Relaxed structures from a DFT study of Al on Si's site at the 90° Shockley partial in Si (Fd-3m)

They can include metastable forms and reference structures, such as a clean host or a free molecule. Learned potentials proposed many of the starting structures, and made any amorphous part.

The defect in the dipole's cell (AlSi575), relaxed in r2SCAN:
576
Lattice="18.8602 -18.9094 0.0129 21.0645 18.9094 -0.0214 0 0 15.3992" pbc="T T T"
Si 19.642 -16.149 0.018
Si 21.832 -15.35 0.019
Si 15.063 -13.001 0.02
Si 21.736 -12.991 0.014
Si 17.285 -12.206 0.017
Si 23.922 -12.162 0.012
Si 17.26 -9.838 0.013
Si 23.898 -9.819 0.008
Si 19.485 -9.054 0.011
Si 19.518 -6.691 0.011
Si 26.128 -6.698 0.001
Si 8.26 -5.882 0.01
Si 15.069 -5.895 0.005
Si 21.745 -5.902 0.008
Si 28.341 -5.929 0.023
Si 28.387 -3.584 0.033
Si 15.168 -3.529 0.004
Si 21.851 -3.542 0.008
Si 3.682 -2.759 0.02
Si 17.441 -2.756 0.005
Si 24.084 -2.753 0
Si 17.738 -0.406 0.013
Si 1.083 0.396 0.028
Si 19.976 0.397 -0.005
Si 20.26 2.748 0.006
Si 7.341 2.79 0.002
Si 13.745 2.894 0.017
Si 22.508 3.542 0.006
Si 15.954 3.605 0.007
Si 29.369 5.824 0.024
Si 16.017 5.941 0.01
Si 22.62 5.902 0.004
Si 18.228 6.71 0.003
Si 24.865 6.675 0.007
Si 31.611 6.668 0.004
Si 24.896 9.043 0.004
Si 11.644 9.063 -0.009
Si 18.25 9.057 0.006
Si 13.85 9.827 0.025
Si 20.459 9.846 -0.001
Si 27.131 9.826 0.015
Si 20.424 12.203 -0.004
Si 27.105 12.202 0.001
Si 16.022 12.945 -0.01
Si 22.634 12.993 -0.005
Si 22.536 15.353 -0.007
Si 18.111 16.126 -0.013
Si 3.347 -0.399 0.08
Si 7.63 0.427 0.072
Si 29.31 3.421 0.054
Si 13.827 12.16 0.059
Si 30.6 -2.843 0.16
Si 13.349 0.612 0.263
Si 31.14 -0.598 0.674
Si 11.135 0.616 1.255
Si 33.356 -0.585 1.663
Si 11.719 -3.426 1.806
Si 10.579 2.867 1.76
Si 16.316 -16.146 1.94
Si 18.521 -15.351 1.943
Si 18.417 -12.991 1.938
Si 25.024 -12.959 1.923
Si 13.885 -12.237 1.937
Si 20.625 -12.202 1.937
Si 13.903 -9.853 1.929
Si 20.594 -9.844 1.933
Si 27.187 -9.818 1.907
Si 16.136 -9.052 1.939
Si 29.406 -9.093 1.926
Si 9.433 -9.039 1.943
Si 22.802 -9.046 1.934
Si 29.402 -6.773 1.933
Si 16.171 -6.679 1.941
Si 22.83 -6.695 1.932
Si 9.434 -6.636 1.931
Si 18.415 -5.903 1.937
Si 25.044 -5.915 1.926
Si 11.687 -5.825 1.869
Si 25.131 -3.566 1.928
Si 4.834 -3.536 1.949
Si 18.52 -3.54 1.941
Si 33.749 -2.88 1.929
Si 20.769 -2.75 1.931
Si 14.056 -2.702 1.909
Si 21.047 -0.398 1.914
Si 27.588 -0.449 1.885
Si 23.317 0.39 1.864
Si 37.706 0.401 1.912
Si 23.621 2.74 1.919
Si 4.078 2.76 1.934
Si 16.967 2.755 1.937
Al 32.715 3.365 1.925
Si 19.192 3.545 1.933
Si 25.913 3.487 1.917
Si 6.23 3.607 1.905
Si 12.713 3.729 1.921
Si 32.714 5.846 1.918
Si 19.299 5.901 1.93
Si 25.992 5.865 1.922
Si 12.736 6.037 1.931
Si 14.951 6.739 1.935
Si 21.524 6.695 1.929
Si 8.343 6.768 1.863
Si 28.27 9.027 1.938
Si 14.955 9.067 1.946
Si 21.558 9.056 1.928
Si 17.155 9.848 1.93
Si 23.784 9.843 1.926
Si 17.118 12.192 1.928
Si 23.758 12.209 1.924
Si 19.313 12.985 1.923
Si 25.981 13.006 1.927
Si 19.212 15.335 1.915
Si 21.399 16.142 1.915
Si 21.078 18.502 1.924
Si 31.595 -6.005 2.021
Si 27.343 -2.798 1.957
Si 7.058 -2.706 1.956
Si 14.529 -0.373 2.01
Si 4.479 0.412 2
Si 16.747 0.4 1.962
Si 30.323 2.608 2.035
Si 28.254 6.626 1.96
Si 31.577 -3.68 2.091
Si 6.791 -0.341 2.106
Si 29.765 0.325 2.316
Si 11.234 -0.343 3.462
Si 34.275 0.343 3.693
Si 9.471 3.683 3.695
Si 26.089 -9.07 3.839
Si 12.774 -9.031 3.845
Si 12.792 -6.632 3.825
Si 24.072 -2.76 3.849
Si 10.659 -2.649 3.754
Si 24.29 -0.405 3.827
Si 36.572 -0.423 3.789
Si 1.103 0.403 3.846
Si 26.505 0.369 3.779
Si 13.686 2.782 3.827
Si 22.522 3.538 3.845
Si 22.631 5.903 3.848
Si 9.45 6.008 3.765
Si 24.878 6.68 3.844
Si 31.61 6.657 3.847
Si 24.913 9.057 3.846
Si 20.415 12.193 3.849
Si 27.148 12.25 3.847
Si 22.624 12.983 3.847
Si 22.519 15.341 3.841
Si 18.113 16.142 3.839
Si 19.648 -16.146 3.868
Si 21.835 -15.345 3.869
Si 15.057 -13.014 3.851
Si 21.732 -12.992 3.862
Si 17.281 -12.216 3.86
Si 23.925 -12.196 3.857
Si 10.54 -9.859 3.875
Si 23.889 -9.851 3.855
Si 17.261 -9.849 3.858
Si 19.485 -9.062 3.858
Si 19.52 -6.7 3.857
Si 26.092 -6.742 3.851
Si 28.308 -6.04 3.855
Si 15.053 -5.87 3.864
Si 21.743 -5.906 3.856
Si 8.323 -5.803 3.864
Si 28.328 -3.733 3.864
Si 34.815 -3.607 3.878
Si 15.127 -3.493 3.87
Si 21.847 -3.549 3.853
Si 8.31 -3.389 3.854
Si 3.657 -2.768 3.864
Si 17.42 -2.743 3.867
Si 3.334 -0.407 3.87
Si 17.723 -0.393 3.922
Si 13.43 0.425 3.901
Si 19.994 0.395 3.872
Si 20.272 2.748 3.855
Si 26.968 2.702 3.891
Si 34.023 2.695 3.868
Si 7.297 2.892 3.856
Si 36.224 3.525 3.853
Si 15.902 3.553 3.857
Si 29.362 5.815 3.912
Si 15.994 5.906 3.86
Si 18.21 6.687 3.853
Si 11.644 6.773 3.852
Si 18.239 9.039 3.851
Si 11.639 9.093 3.859
Si 13.858 9.818 3.878
Si 20.448 9.836 3.853
Si 27.153 9.857 3.855
Si 13.841 12.141 3.909
Si 16.021 12.959 3.862
Si 30.464 -2.869 4.026
Si 29.294 3.411 3.975
Si 7.703 0.602 4.122
Si 29.901 -0.62 4.526
Si 9.907 0.606 5.123
Si 27.69 -0.616 5.523
Si 10.448 2.85 5.627
Si 11.71 -3.435 5.739
Si 33.416 -0.436 5.71
Si 37.703 0.397 5.705
Si 8.357 6.748 5.714
Si 21.104 18.509 5.745
Si 16.321 -16.149 5.79
Si 18.525 -15.357 5.8
Si 18.411 -12.997 5.788
Si 25.022 -12.945 5.796
Si 13.937 -12.211 5.779
Si 20.621 -12.209 5.788
Si 20.586 -9.851 5.786
Si 13.912 -9.834 5.768
Si 27.194 -9.829 5.76
Si 16.147 -9.051 5.78
Si 22.794 -9.061 5.78
Si 29.4 -9.065 5.794
Si 9.426 -9.036 5.794
Si 16.179 -6.682 5.778
Si 22.816 -6.714 5.782
Si 29.397 -6.743 5.802
Si 9.431 -6.639 5.79
Si 31.602 -6.002 5.844
Si 18.422 -5.907 5.781
Si 25.026 -5.944 5.776
Si 11.68 -5.831 5.763
Si 4.819 -3.553 5.781
Si 25.087 -3.609 5.779
Si 18.53 -3.547 5.78
Si 27.296 -2.898 5.77
Si 20.779 -2.752 5.78
Si 33.703 -2.796 5.785
Si 7.028 -2.708 5.771
Si 14.017 -2.696 5.818
Si 21.061 -0.402 5.792
Si 4.319 0.407 5.822
Si 16.588 0.406 5.846
Si 23.298 0.401 5.774
Si 16.954 2.749 5.785
Si 4.081 2.772 5.782
Si 23.589 2.753 5.787
Si 19.189 3.537 5.777
Si 25.857 3.526 5.788
Si 32.875 3.498 5.794
Si 6.239 3.629 5.8
Si 12.66 3.584 5.753
Si 12.704 5.929 5.762
Si 19.297 5.898 5.777
Si 25.974 5.892 5.781
Si 32.78 5.876 5.766
Si 14.917 6.696 5.784
Si 21.525 6.686 5.774
Si 28.233 6.659 5.804
Si 14.938 9.036 5.799
Si 21.558 9.048 5.775
Si 28.259 9.047 5.788
Si 17.146 9.817 5.776
Si 23.784 9.831 5.773
Si 17.121 12.159 5.772
Si 23.753 12.198 5.769
Si 19.309 12.985 5.773
Si 25.975 12.991 5.771
Si 19.215 15.343 5.767
Si 21.406 16.145 5.767
Si 31.576 -3.68 5.898
Si 6.527 -0.374 5.883
Si 14.266 -0.334 5.947
Si 30.638 2.683 5.877
Si 31.23 0.373 6.167
Si 9.814 -0.374 7.309
Si 26.776 0.331 7.539
Si 10.409 -2.681 7.596
Si 24.453 -0.41 7.64
Si 34.514 0.374 7.599
Si 9.468 3.676 7.586
Si 9.442 5.998 7.641
Si 19.652 -16.148 7.722
Si 21.839 -15.348 7.722
Si 15.067 -12.998 7.712
Si 21.738 -12.99 7.713
Si 17.29 -12.205 7.715
Si 23.924 -12.161 7.712
Si 10.547 -9.866 7.715
Si 17.26 -9.838 7.711
Si 23.899 -9.819 7.708
Si 12.783 -9.055 7.696
Si 19.485 -9.054 7.711
Si 26.107 -9.038 7.686
Si 12.813 -6.669 7.675
Si 19.518 -6.691 7.711
Si 26.128 -6.698 7.701
Si 8.259 -5.879 7.713
Si 15.068 -5.898 7.705
Si 21.746 -5.902 7.708
Si 28.341 -5.93 7.723
Si 28.385 -3.585 7.731
Si 34.806 -3.634 7.685
Si 8.184 -3.508 7.7
Si 15.167 -3.531 7.704
Si 21.852 -3.542 7.709
Si 3.682 -2.759 7.72
Si 17.44 -2.757 7.705
Si 24.087 -2.753 7.701
Si 17.737 -0.407 7.714
Si 36.724 -0.408 7.66
Si 1.087 0.396 7.729
Si 19.974 0.397 7.696
Si 20.255 2.748 7.709
Si 27.025 2.694 7.666
Si 34.009 2.709 7.723
Si 7.344 2.79 7.7
Si 13.744 2.894 7.716
Si 29.338 3.428 7.74
Si 22.503 3.542 7.71
Si 36.226 3.545 7.702
Si 15.953 3.605 7.706
Si 29.364 5.827 7.719
Si 16.016 5.941 7.709
Si 22.619 5.901 7.705
Si 31.612 6.641 7.693
Si 11.647 6.74 7.683
Si 18.227 6.709 7.703
Si 24.864 6.676 7.707
Si 24.895 9.044 7.704
Si 11.644 9.063 7.691
Si 18.25 9.056 7.705
Si 13.85 9.826 7.725
Si 20.458 9.847 7.699
Si 27.13 9.826 7.714
Si 20.424 12.204 7.697
Si 27.105 12.202 7.702
Si 16.023 12.94 7.689
Si 22.633 12.993 7.695
Si 22.537 15.353 7.693
Si 18.104 16.136 7.688
Si 3.35 -0.399 7.781
Si 7.631 0.428 7.771
Si 13.827 12.159 7.758
Si 30.598 -2.851 7.857
Si 13.349 0.612 7.962
Si 31.138 -0.606 8.357
Si 11.135 0.616 8.954
Si 33.343 -0.604 9.361
Si 11.719 -3.426 9.506
Si 10.579 2.867 9.459
Si 16.323 -16.144 9.641
Si 18.529 -15.347 9.643
Si 18.421 -12.988 9.638
Si 25.025 -12.958 9.622
Si 13.895 -12.258 9.637
Si 20.629 -12.199 9.636
Si 13.89 -9.864 9.629
Si 20.596 -9.841 9.633
Si 27.188 -9.818 9.607
Si 16.13 -9.065 9.638
Si 29.407 -9.094 9.626
Si 9.432 -9.043 9.643
Si 22.805 -9.042 9.634
Si 29.401 -6.774 9.633
Si 16.165 -6.687 9.641
Si 22.835 -6.691 9.632
Si 9.435 -6.638 9.63
Si 18.411 -5.909 9.637
Si 25.05 -5.908 9.626
Si 11.686 -5.825 9.569
Si 25.141 -3.556 9.628
Si 4.835 -3.536 9.648
Si 18.517 -3.544 9.641
Si 33.748 -2.894 9.628
Si 20.768 -2.752 9.631
Si 14.055 -2.702 9.608
Si 21.046 -0.4 9.614
Si 27.614 -0.426 9.584
Si 23.317 0.389 9.564
Si 37.709 0.404 9.613
Si 23.621 2.739 9.619
Si 4.086 2.761 9.633
Si 16.963 2.755 9.637
Si 32.735 3.385 9.629
Si 19.187 3.545 9.633
Si 25.917 3.488 9.616
Si 6.236 3.608 9.604
Si 12.713 3.729 9.621
Si 32.717 5.801 9.62
Si 19.298 5.902 9.63
Si 25.991 5.866 9.621
Si 12.735 6.037 9.631
Si 14.951 6.739 9.635
Si 21.522 6.695 9.628
Si 8.344 6.768 9.562
Si 28.268 9.026 9.637
Si 14.954 9.067 9.646
Si 21.557 9.056 9.627
Si 17.155 9.846 9.629
Si 23.782 9.844 9.626
Si 17.118 12.189 9.627
Si 23.757 12.21 9.624
Si 19.312 12.988 9.623
Si 25.981 13.006 9.626
Si 19.209 15.341 9.614
Si 21.398 16.143 9.615
Si 21.081 18.503 9.624
Si 31.595 -6.008 9.721
Si 27.358 -2.784 9.658
Si 7.058 -2.704 9.656
Si 14.528 -0.374 9.709
Si 4.483 0.413 9.699
Si 16.745 0.4 9.661
Si 30.383 2.648 9.731
Si 28.254 6.625 9.659
Si 31.572 -3.682 9.791
Si 6.793 -0.339 9.806
Si 29.812 0.339 10.024
Si 11.234 -0.342 11.162
Si 34.25 0.34 11.378
Si 9.472 3.683 11.396
Si 26.091 -9.068 11.539
Si 12.775 -9.034 11.547
Si 12.791 -6.634 11.524
Si 24.075 -2.759 11.548
Si 10.659 -2.648 11.453
Si 24.296 -0.404 11.524
Si 36.565 -0.413 11.485
Si 1.107 0.403 11.544
Si 26.514 0.371 11.476
Si 33.979 2.709 11.519
Si 13.685 2.782 11.528
Si 22.518 3.538 11.541
Si 36.211 3.528 11.536
Si 22.631 5.903 11.547
Si 9.451 6.008 11.465
Si 24.878 6.681 11.543
Si 24.912 9.058 11.545
Si 20.415 12.193 11.547
Si 27.148 12.25 11.546
Si 22.623 12.983 11.546
Si 22.519 15.341 11.54
Si 18.108 16.147 11.538
Si 19.659 -16.145 11.562
Si 21.844 -15.342 11.566
Si 15.061 -13.013 11.56
Si 21.734 -12.991 11.562
Si 17.285 -12.216 11.561
Si 23.927 -12.194 11.557
Si 10.546 -9.872 11.564
Si 17.26 -9.85 11.559
Si 23.891 -9.85 11.555
Si 19.485 -9.062 11.557
Si 19.52 -6.7 11.556
Si 26.094 -6.74 11.55
Si 28.309 -6.038 11.554
Si 15.052 -5.872 11.563
Si 21.744 -5.905 11.555
Si 8.321 -5.8 11.561
Si 28.331 -3.73 11.565
Si 34.815 -3.613 11.578
Si 15.126 -3.494 11.569
Si 21.849 -3.549 11.552
Si 8.31 -3.386 11.552
Si 3.658 -2.768 11.563
Si 17.419 -2.744 11.566
Si 3.337 -0.408 11.568
Si 17.722 -0.394 11.621
Si 13.43 0.425 11.601
Si 19.992 0.395 11.571
Si 20.269 2.748 11.553
Si 26.988 2.699 11.578
Si 7.299 2.893 11.557
Si 15.9 3.553 11.557
Si 29.358 5.819 11.617
Si 15.993 5.906 11.559
Si 31.611 6.631 11.559
Si 18.209 6.687 11.553
Si 11.644 6.773 11.552
Si 18.239 9.039 11.551
Si 11.639 9.093 11.559
Si 13.858 9.817 11.578
Si 20.448 9.836 11.551
Si 27.152 9.857 11.554
Si 13.841 12.141 11.61
Si 16.022 12.955 11.561
Si 30.465 -2.865 11.728
Si 29.33 3.419 11.686
Si 7.704 0.603 11.823
Si 29.91 -0.613 12.236
Si 9.907 0.606 12.823
Si 27.692 -0.613 13.225
Si 10.447 2.85 13.328
Si 11.71 -3.434 13.438
Si 33.414 -0.441 13.408
Si 37.703 0.396 13.403
Si 8.357 6.748 13.414
Si 21.105 18.509 13.439
Si 16.322 -16.149 13.48
Si 18.526 -15.356 13.482
Si 18.412 -12.996 13.49
Si 25.022 -12.945 13.496
Si 13.937 -12.21 13.486
Si 20.621 -12.208 13.488
Si 20.587 -9.851 13.485
Si 13.912 -9.833 13.471
Si 27.194 -9.829 13.46
Si 16.147 -9.05 13.481
Si 22.795 -9.06 13.479
Si 29.4 -9.065 13.494
Si 9.426 -9.035 13.483
Si 16.179 -6.682 13.478
Si 22.817 -6.713 13.482
Si 29.396 -6.743 13.502
Si 9.431 -6.639 13.481
Si 31.601 -6.001 13.544
Si 18.423 -5.907 13.48
Si 25.027 -5.943 13.475
Si 11.68 -5.831 13.462
Si 4.819 -3.553 13.48
Si 25.089 -3.607 13.479
Si 18.531 -3.547 13.479
Si 27.299 -2.896 13.47
Si 20.779 -2.752 13.478
Si 33.702 -2.799 13.48
Si 7.029 -2.708 13.47
Si 14.017 -2.695 13.517
Si 21.062 -0.402 13.489
Si 4.319 0.407 13.521
Si 16.588 0.406 13.545
Si 23.298 0.402 13.47
Si 16.954 2.749 13.484
Si 4.081 2.772 13.482
Si 23.592 2.753 13.476
Si 19.188 3.538 13.476
Si 25.861 3.525 13.475
Si 32.879 3.499 13.479
Si 6.239 3.629 13.5
Si 12.659 3.584 13.454
Si 12.704 5.929 13.463
Si 19.297 5.898 13.477
Si 25.974 5.892 13.479
Si 32.781 5.877 13.482
Si 14.916 6.696 13.484
Si 21.525 6.686 13.473
Si 28.233 6.66 13.514
Si 14.938 9.036 13.5
Si 21.558 9.048 13.473
Si 28.259 9.047 13.486
Si 17.146 9.817 13.477
Si 23.784 9.831 13.472
Si 17.121 12.16 13.474
Si 23.753 12.198 13.468
Si 19.309 12.984 13.47
Si 25.974 12.991 13.47
Si 19.216 15.341 13.463
Si 21.406 16.145 13.465
Si 31.575 -3.679 13.601
Si 6.527 -0.374 13.583
Si 14.265 -0.334 13.646
Si 30.642 2.685 13.6
Si 31.234 0.374 13.883
Si 9.814 -0.374 15.009
Si 26.768 0.332 15.239
Si 10.409 -2.682 15.296
Si 24.449 -0.41 15.338
Si 34.534 0.362 15.278
Si 9.466 3.675 15.287
Si 9.442 5.998 15.341
Si 10.541 -9.851 15.404
Si 12.783 -9.051 15.398
Si 26.106 -9.038 15.385
Si 12.814 -6.667 15.373
Si 34.806 -3.629 15.386
Si 8.185 -3.51 15.398
Si 36.733 -0.423 15.356
Si 27.011 2.696 15.355
Si 34.053 2.686 15.375
Si 36.239 3.539 15.382
Si 11.647 6.74 15.383
